Relaxed structures from a DFT study of Ga on As's site at the As core of the 90° Shockley partial in GaAs (F-43m)

They can include metastable forms and reference structures, such as a clean host or a free molecule. Learned potentials proposed many of the starting structures, and made any amorphous part.

The defect in the dipole's cell (As287Ga289), relaxed in r2SCAN:
576
Lattice="19.6274 -19.6999 0.0151 21.968 19.6999 -0.0305 0 0 16.0337" pbc="T T T"
Ga 22.718 -15.995 0.009
As 22.62 -13.539 0.005
Ga 18.005 -12.697 0.009
As 10.981 -10.249 0.019
As 17.972 -10.239 0.006
Ga 20.291 -9.428 0.005
As 20.324 -6.97 0.005
As 27.192 -6.999 0
Ga 22.641 -6.15 0.002
Ga 29.495 -6.212 0.021
Ga 8.597 -6.121 0.016
Ga 15.702 -6.139 0
As 29.55 -3.765 0.012
As 8.506 -3.661 0.017
As 22.762 -3.691 0
Ga 3.809 -2.87 0.014
Ga 18.189 -2.868 0.001
As 18.53 -0.423 0.001
Ga 1.113 0.417 0.013
As 21.145 2.872 -0.004
As 14.358 3.001 -0.007
Ga 23.478 3.707 -0.008
Ga 16.644 3.754 -0.001
As 30.605 6.103 0.024
As 16.711 6.188 0.007
As 23.586 6.162 -0.002
Ga 19.006 6.995 0
Ga 25.917 6.973 0
Ga 32.941 6.961 -0.004
As 12.134 9.412 -0.01
As 19.023 9.44 0.007
As 25.95 9.435 -0.001
Ga 14.43 10.215 0.029
Ga 21.321 10.269 -0.003
Ga 28.276 10.257 0.008
As 21.278 12.723 -0.004
As 28.248 12.723 -0.006
Ga 16.676 13.505 0.013
Ga 23.582 13.543 -0.01
As 23.472 15.999 -0.018
Ga 18.818 16.823 -0.008
As 36.19 -3.75 0.06
As 3.462 -0.417 0.068
Ga 7.901 0.412 0.065
Ga 30.602 3.615 0.074
As 14.4 12.651 0.076
Ga 31.848 -3.003 0.216
Ga 13.893 0.619 0.258
As 32.432 -0.659 0.654
Ga 11.635 0.613 1.315
Ga 34.711 -0.617 1.712
Ga 12.177 -6.055 1.944
As 12.238 -3.57 1.856
As 28.77 -0.482 1.947
Ga 24.33 0.425 1.929
As 10.969 2.933 1.899
Ga 8.699 7.007 1.948
As 16.978 -16.822 2.004
Ga 19.278 -15.988 2.011
As 19.168 -13.533 2.009
As 26.041 -13.508 1.989
Ga 14.47 -12.74 2.013
Ga 21.472 -12.714 2.008
As 14.467 -10.257 2.008
As 21.437 -10.259 2.006
As 28.299 -10.266 1.991
Ga 30.609 -9.517 2.004
Ga 9.817 -9.391 2.027
Ga 16.801 -9.43 2.013
Ga 23.738 -9.434 2.007
As 30.592 -7.097 2.01
As 16.84 -6.962 2.018
As 23.765 -6.983 2.006
As 9.828 -6.898 2.015
Ga 19.177 -6.151 2.011
Ga 26.07 -6.177 2.002
As 5.024 -3.673 2.026
As 19.304 -3.69 2.016
As 26.159 -3.722 1.998
Ga 21.643 -2.858 2.001
Ga 28.465 -2.939 2.008
Ga 14.679 -2.814 1.98
As 21.971 -0.41 1.983
Ga 17.494 0.421 2.027
Ga 39.273 0.417 1.959
As 4.235 2.871 1.998
As 17.717 2.874 2.004
As 24.641 2.872 1.985
Ga 34.178 3.575 1.995
Ga 20.024 3.702 2.002
Ga 27.018 3.664 1.991
Ga 6.487 3.755 1.961
Ga 13.214 3.823 1.973
As 27.092 6.135 1.997
As 34.103 6.079 1.992
As 13.27 6.239 2.004
As 20.13 6.156 2.004
Ga 29.442 6.938 2.036
Ga 15.576 6.989 2.012
Ga 22.439 6.988 2.002
As 15.58 9.423 2.029
As 22.472 9.446 2.003
As 29.464 9.428 2.012
Ga 17.871 10.247 2.011
Ga 24.788 10.269 2.001
As 17.828 12.692 2.015
As 24.76 12.731 1.997
Ga 20.112 13.532 2.001
Ga 27.078 13.564 2.001
As 19.998 15.984 1.985
Ga 22.279 16.815 1.983
As 21.972 19.273 1.978
Ga 32.873 -6.306 2.122
Ga 35.071 -2.977 2.141
Ga 7.343 -2.801 2.062
As 15.197 -0.4 2.061
Ga 4.643 0.425 2.061
As 31.723 2.751 2.115
As 32.835 -3.893 2.238
As 7.03 -0.346 2.202
Ga 31.045 0.355 2.369
As 11.758 -0.364 3.648
Ga 35.73 0.35 3.813
Ga 11.181 -2.758 3.914
As 38.117 -0.434 3.933
Ga 27.644 0.4 3.902
Ga 9.857 3.805 3.929
As 9.845 6.233 3.945
As 20.436 -16.825 4.014
Ga 22.724 -15.993 4.017
As 15.675 -13.546 4.01
As 22.615 -13.544 4.013
Ga 17.996 -12.72 4.011
Ga 24.905 -12.721 4.008
As 10.981 -10.261 4.024
As 17.969 -10.259 4.011
As 24.862 -10.277 4.009
Ga 27.157 -9.48 3.999
Ga 13.303 -9.388 4.003
Ga 20.288 -9.441 4.01
As 20.325 -6.983 4.01
As 27.153 -7.049 4.007
As 13.323 -6.898 3.983
Ga 29.463 -6.337 4.012
Ga 22.638 -6.155 4.008
Ga 15.679 -6.11 4.02
Ga 8.671 -6.009 4.026
As 29.449 -3.925 4.003
As 22.756 -3.699 4.004
As 15.776 -3.642 4.03
As 8.696 -3.499 4.03
Ga 3.783 -2.883 4.019
Ga 25.072 -2.878 3.998
Ga 18.159 -2.849 4.017
As 3.45 -0.426 4.016
As 25.342 -0.425 3.974
Ga 1.127 0.42 3.993
Ga 20.869 0.423 4.018
As 28.155 2.823 4.018
As 35.424 2.825 3.986
As 14.289 2.877 3.96
As 21.156 2.873 4.002
As 7.573 2.994 3.988
Ga 16.586 3.691 4.003
Ga 23.491 3.703 3.993
Ga 37.745 3.69 3.97
As 16.683 6.143 4.014
As 23.598 6.164 4
Ga 32.942 6.944 4.001
Ga 12.137 7.017 4.006
Ga 18.984 6.965 4.008
Ga 25.93 6.984 3.998
As 12.127 9.44 4.012
As 19.011 9.416 4.011
As 25.971 9.455 4
Ga 14.438 10.195 4.043
Ga 21.309 10.253 4.007
Ga 28.302 10.296 4.007
As 21.27 12.708 4.004
As 28.306 12.782 3.999
Ga 16.697 13.456 4.046
Ga 23.571 13.531 3.999
As 23.455 15.985 3.989
Ga 18.849 16.813 3.992
As 36.248 -3.813 4.077
As 18.516 -0.405 4.07
Ga 14.058 0.409 4.051
Ga 30.587 3.591 4.11
As 30.602 6.086 4.063
As 14.42 12.619 4.082
Ga 31.665 -3.058 4.23
Ga 8.062 0.608 4.276
As 31.165 -0.646 4.728
Ga 10.314 0.605 5.336
As 28.866 -0.625 5.751
As 34.819 -0.479 5.913
Ga 39.27 0.416 5.933
As 10.944 2.925 5.91
As 16.961 -16.828 6.01
Ga 19.268 -15.997 6.017
As 19.159 -13.54 6.019
As 26.043 -13.503 6.025
Ga 14.507 -12.707 6.013
Ga 21.465 -12.722 6.019
As 21.429 -10.267 6.018
As 28.308 -10.259 6.004
As 14.483 -10.236 6.004
Ga 30.611 -9.482 6.032
Ga 9.817 -9.396 6.027
Ga 16.813 -9.425 6.013
Ga 23.73 -9.443 6.011
As 30.605 -7.054 6.039
As 16.852 -6.964 6.009
As 23.753 -6.994 6.014
As 9.827 -6.903 6.027
Ga 19.185 -6.152 6.013
Ga 26.059 -6.203 6.012
Ga 12.173 -6.056 6.007
As 26.125 -3.756 6.012
As 5 -3.701 6.015
As 19.312 -3.696 6.009
As 12.227 -3.566 6.004
Ga 28.425 -3.026 5.985
Ga 21.649 -2.864 6.009
Ga 35.088 -2.944 6.039
Ga 7.308 -2.821 6.014
As 21.977 -0.417 6.016
Ga 4.476 0.423 6.047
Ga 24.299 0.437 5.995
As 4.232 2.881 6.009
As 17.698 2.868 6.012
As 24.622 2.882 6.005
Ga 13.234 3.72 5.973
Ga 20.018 3.691 6.004
Ga 26.984 3.695 5.993
Ga 34.243 3.679 6.014
Ga 6.497 3.759 6.017
As 20.125 6.149 6.011
As 34.155 6.147 6.003
As 13.258 6.164 5.994
As 27.08 6.157 6.01
Ga 8.707 7.004 5.966
Ga 15.557 6.961 6.021
Ga 22.437 6.977 6.004
Ga 29.427 6.964 6.038
As 15.576 9.399 6.043
As 22.469 9.435 6.009
As 29.458 9.444 6.018
Ga 17.874 10.211 6.026
Ga 24.785 10.255 6.005
As 17.847 12.649 6.035
As 24.752 12.715 6.001
Ga 20.119 13.526 6.012
Ga 27.067 13.542 5.997
As 20.01 15.981 5.999
Ga 22.29 16.821 5.997
As 21.994 19.282 5.972
Ga 32.902 -6.287 6.095
Ga 14.639 -2.785 6.056
As 6.764 -0.407 6.096
Ga 17.329 0.424 6.069
As 31.917 2.807 6.134
As 32.869 -3.856 6.169
As 14.932 -0.335 6.196
Ga 32.578 0.418 6.418
As 10.194 -0.392 7.653
Ga 10.82 -2.783 7.915
As 25.503 -0.421 7.933
Ga 27.902 0.412 7.882
Ga 35.935 0.379 7.886
Ga 9.873 3.775 7.928
As 20.433 -16.825 8.024
Ga 22.722 -15.993 8.026
As 15.678 -13.534 8.023
As 22.622 -13.537 8.023
Ga 17.998 -12.711 8.025
Ga 24.904 -12.678 8.016
As 10.98 -10.253 8.033
As 17.967 -10.249 8.023
As 24.878 -10.236 8.017
Ga 13.312 -9.418 8.012
Ga 20.286 -9.434 8.022
Ga 27.182 -9.436 8.007
As 20.322 -6.974 8.022
As 27.202 -6.99 8.017
As 13.352 -6.942 7.99
Ga 22.64 -6.152 8.019
Ga 29.507 -6.201 8.036
Ga 8.595 -6.119 8.031
Ga 15.701 -6.141 8.017
As 36.228 -3.796 8.03
As 8.504 -3.66 8.033
As 15.827 -3.683 8.013
As 22.761 -3.692 8.017
As 29.563 -3.745 8.028
Ga 3.812 -2.871 8.033
Ga 18.187 -2.868 8.018
Ga 25.081 -2.863 8.009
As 18.527 -0.423 8.018
As 38.237 -0.439 7.968
Ga 1.118 0.418 8.037
Ga 20.851 0.425 8.002
As 35.447 2.82 8.007
As 7.628 2.885 7.999
As 21.143 2.873 8.013
As 28.19 2.853 7.974
As 14.358 3 8.01
Ga 23.477 3.708 8.008
Ga 37.756 3.706 7.997
Ga 16.644 3.753 8.016
As 30.605 6.099 8.038
As 9.841 6.207 7.964
As 16.712 6.186 8.025
As 23.584 6.163 8.014
Ga 12.14 6.983 7.995
Ga 19.008 6.989 8.021
Ga 25.916 6.973 8.016
Ga 32.941 6.954 8.008
As 12.134 9.411 8.006
As 19.027 9.432 8.033
As 25.948 9.436 8.015
Ga 14.432 10.207 8.046
Ga 21.323 10.264 8.017
Ga 28.275 10.256 8.023
As 21.283 12.718 8.017
As 28.247 12.723 8.01
Ga 16.69 13.465 8.022
Ga 23.585 13.541 8.01
As 23.476 15.996 8.002
Ga 18.85 16.795 8.005
As 3.464 -0.417 8.089
Ga 7.902 0.412 8.078
Ga 30.598 3.609 8.084
As 14.405 12.644 8.089
Ga 31.877 -3.019 8.227
Ga 13.893 0.619 8.275
As 32.435 -0.628 8.715
Ga 11.636 0.614 9.33
As 34.717 -0.616 9.759
As 12.237 -3.569 9.873
Ga 24.329 0.426 9.945
As 10.97 2.933 9.915
As 16.983 -16.817 10.024
Ga 19.285 -15.985 10.029
As 19.169 -13.532 10.026
As 26.045 -13.504 10.006
Ga 14.469 -12.745 10.028
Ga 21.473 -12.713 10.024
As 14.465 -10.261 10.023
As 21.438 -10.258 10.023
As 28.307 -10.257 10.007
Ga 30.617 -9.506 10.02
Ga 9.816 -9.388 10.039
Ga 16.799 -9.433 10.029
Ga 23.74 -9.432 10.023
As 30.607 -7.081 10.026
As 16.839 -6.964 10.034
As 23.768 -6.98 10.022
As 9.827 -6.896 10.029
Ga 19.175 -6.152 10.028
Ga 26.074 -6.174 10.018
Ga 12.176 -6.054 9.96
As 5.025 -3.674 10.045
As 19.303 -3.691 10.033
As 26.166 -3.718 10.013
Ga 35.106 -3.032 10.048
Ga 21.641 -2.858 10.018
Ga 28.472 -2.934 10.028
Ga 14.678 -2.814 9.997
As 28.786 -0.477 9.951
As 21.97 -0.41 9.999
Ga 17.493 0.421 10.045
Ga 39.275 0.429 9.992
As 4.239 2.873 10.015
As 17.718 2.874 10.022
As 24.64 2.873 10.001
Ga 34.16 3.57 10.012
Ga 20.024 3.701 10.022
Ga 27.017 3.665 10.008
Ga 6.491 3.758 9.977
Ga 13.214 3.823 9.989
As 27.091 6.136 10.013
As 34.1 6.074 10.004
As 13.271 6.239 10.021
As 20.131 6.155 10.026
Ga 29.44 6.939 10.049
Ga 8.703 7.013 9.964
Ga 15.577 6.988 10.03
Ga 22.44 6.988 10.021
As 15.582 9.421 10.047
As 22.474 9.445 10.024
As 29.464 9.429 10.026
Ga 17.872 10.245 10.035
Ga 24.789 10.269 10.02
As 17.83 12.692 10.041
As 24.762 12.73 10.017
Ga 20.116 13.526 10.022
Ga 27.08 13.563 10.018
As 20.003 15.979 10.013
Ga 22.284 16.815 10.003
As 21.97 19.273 10
Ga 32.893 -6.3 10.136
Ga 7.344 -2.801 10.079
As 15.196 -0.4 10.079
Ga 4.648 0.428 10.078
As 31.711 2.768 10.141
As 7.034 -0.346 10.217
As 32.853 -3.871 10.256
Ga 31.037 0.387 10.445
As 11.755 -0.363 11.666
Ga 11.18 -2.758 11.932
As 38.078 -0.422 11.935
Ga 27.651 0.399 11.914
Ga 35.679 0.41 11.907
Ga 9.86 3.807 11.945
As 20.441 -16.822 12.031
Ga 22.729 -15.99 12.034
As 15.675 -13.539 12.027
As 22.618 -13.541 12.029
Ga 17.997 -12.717 12.029
Ga 24.908 -12.719 12.024
As 10.979 -10.253 12.035
As 17.97 -10.257 12.028
As 24.865 -10.274 12.025
Ga 27.16 -9.477 12.016
Ga 13.304 -9.386 12.018
Ga 20.288 -9.439 12.027
As 20.326 -6.982 12.026
As 27.158 -7.044 12.023
As 13.323 -6.896 11.999
Ga 29.469 -6.333 12.03
Ga 22.639 -6.153 12.023
Ga 15.68 -6.109 12.036
Ga 8.672 -6.01 12.042
As 29.462 -3.92 12.017
As 22.758 -3.698 12.019
As 15.776 -3.642 12.046
As 8.697 -3.5 12.046
Ga 3.784 -2.882 12.038
Ga 25.074 -2.877 12.013
Ga 18.159 -2.849 12.033
As 3.455 -0.425 12.032
As 25.347 -0.423 11.986
Ga 1.133 0.424 12.011
Ga 20.87 0.423 12.035
As 28.154 2.825 12.035
As 14.289 2.878 11.977
As 21.157 2.872 12.02
As 35.416 2.86 12.002
As 7.576 2.996 12.005
Ga 16.586 3.691 12.021
Ga 23.492 3.702 12.011
Ga 37.751 3.701 11.989
As 16.683 6.144 12.032
As 9.847 6.235 11.962
As 23.599 6.164 12.018
Ga 12.139 7.021 12.022
Ga 18.984 6.968 12.028
Ga 25.931 6.984 12.016
Ga 32.937 6.956 12.012
As 12.13 9.446 12.029
As 19.011 9.42 12.034
As 25.972 9.454 12.018
Ga 21.309 10.255 12.027
Ga 28.303 10.295 12.024
As 21.269 12.71 12.027
As 28.307 12.781 12.016
Ga 23.572 13.532 12.018
As 23.454 15.986 12.011
Ga 18.844 16.825 12.009
As 36.226 -3.752 12.084
As 18.516 -0.405 12.087
Ga 14.057 0.41 12.069
Ga 30.58 3.608 12.141
As 30.598 6.097 12.079
Ga 14.44 10.201 12.059
As 14.422 12.628 12.102
Ga 16.686 13.498 12.053
Ga 31.674 -3.042 12.26
Ga 8.063 0.609 12.29
As 31.159 -0.635 12.753
Ga 10.318 0.607 13.359
As 28.859 -0.63 13.769
Ga 39.255 0.425 13.95
As 10.944 2.928 13.927
As 16.962 -16.817 14.027
Ga 19.27 -15.993 14.032
As 19.161 -13.537 14.036
As 26.044 -13.503 14.041
Ga 14.507 -12.697 14.031
Ga 21.466 -12.72 14.035
As 21.43 -10.265 14.034
As 28.309 -10.259 14.02
As 14.484 -10.228 14.02
Ga 30.611 -9.479 14.049
Ga 9.818 -9.395 14.044
Ga 16.815 -9.42 14.03
Ga 23.731 -9.443 14.027
As 16.853 -6.96 14.025
As 23.753 -6.994 14.029
As 9.828 -6.903 14.044
Ga 26.058 -6.204 14.028
Ga 12.174 -6.055 14.024
Ga 19.187 -6.15 14.029
As 26.125 -3.758 14.025
As 5.001 -3.702 14.033
As 19.314 -3.694 14.025
As 12.227 -3.565 14.021
Ga 28.427 -3.034 14.005
Ga 21.651 -2.864 14.025
Ga 7.31 -2.823 14.031
As 21.982 -0.417 14.032
As 34.789 -0.443 13.965
Ga 24.305 0.436 14.011
As 4.233 2.882 14.026
As 17.698 2.868 14.029
As 24.624 2.881 14.023
Ga 13.236 3.722 13.989
Ga 20.018 3.691 14.022
Ga 26.985 3.693 14.015
Ga 34.228 3.719 14.029
Ga 6.498 3.759 14.035
As 20.126 6.149 14.029
As 13.259 6.168 14.011
As 27.081 6.156 14.028
As 34.147 6.176 14.012
Ga 8.708 7.005 13.982
Ga 15.557 6.966 14.037
Ga 22.439 6.977 14.022
As 22.471 9.435 14.027
As 29.458 9.447 14.036
Ga 17.866 10.235 14.039
Ga 24.787 10.255 14.022
As 17.83 12.683 14.048
As 24.752 12.715 14.019
Ga 20.109 13.54 14.028
Ga 27.068 13.542 14.014
As 19.993 15.997 14.023
Ga 22.28 16.827 14.014
As 21.986 19.286 13.978
As 30.605 -7.053 14.058
Ga 32.9 -6.275 14.115
Ga 35.074 -2.904 14.08
Ga 14.639 -2.785 14.073
As 6.769 -0.407 14.112
Ga 4.48 0.425 14.063
Ga 17.329 0.425 14.086
Ga 29.426 6.968 14.06
As 15.574 9.406 14.06
As 32.866 -3.847 14.196
As 14.932 -0.334 14.213
As 31.911 2.822 14.151
Ga 32.527 0.427 14.472
As 10.193 -0.393 15.674
Ga 10.821 -2.785 15.932
Ga 27.905 0.41 15.904
Ga 9.873 3.776 15.946
As 20.43 -16.825 16.04
As 15.688 -13.51 16.04
Ga 24.901 -12.681 16.033
As 24.874 -10.24 16.033
Ga 13.314 -9.415 16.03
Ga 27.177 -9.443 16.024
As 13.354 -6.94 16.007
As 15.828 -3.682 16.03
Ga 25.083 -2.864 16.026
As 25.505 -0.423 15.951
As 38.208 -0.414 15.969
Ga 20.854 0.424 16.017
Ga 35.897 0.469 15.962
As 7.628 2.884 16.017
As 28.194 2.851 15.993
As 35.454 2.898 15.996
Ga 37.766 3.735 16.013
As 9.841 6.207 15.981
Ga 12.14 6.984 16.012
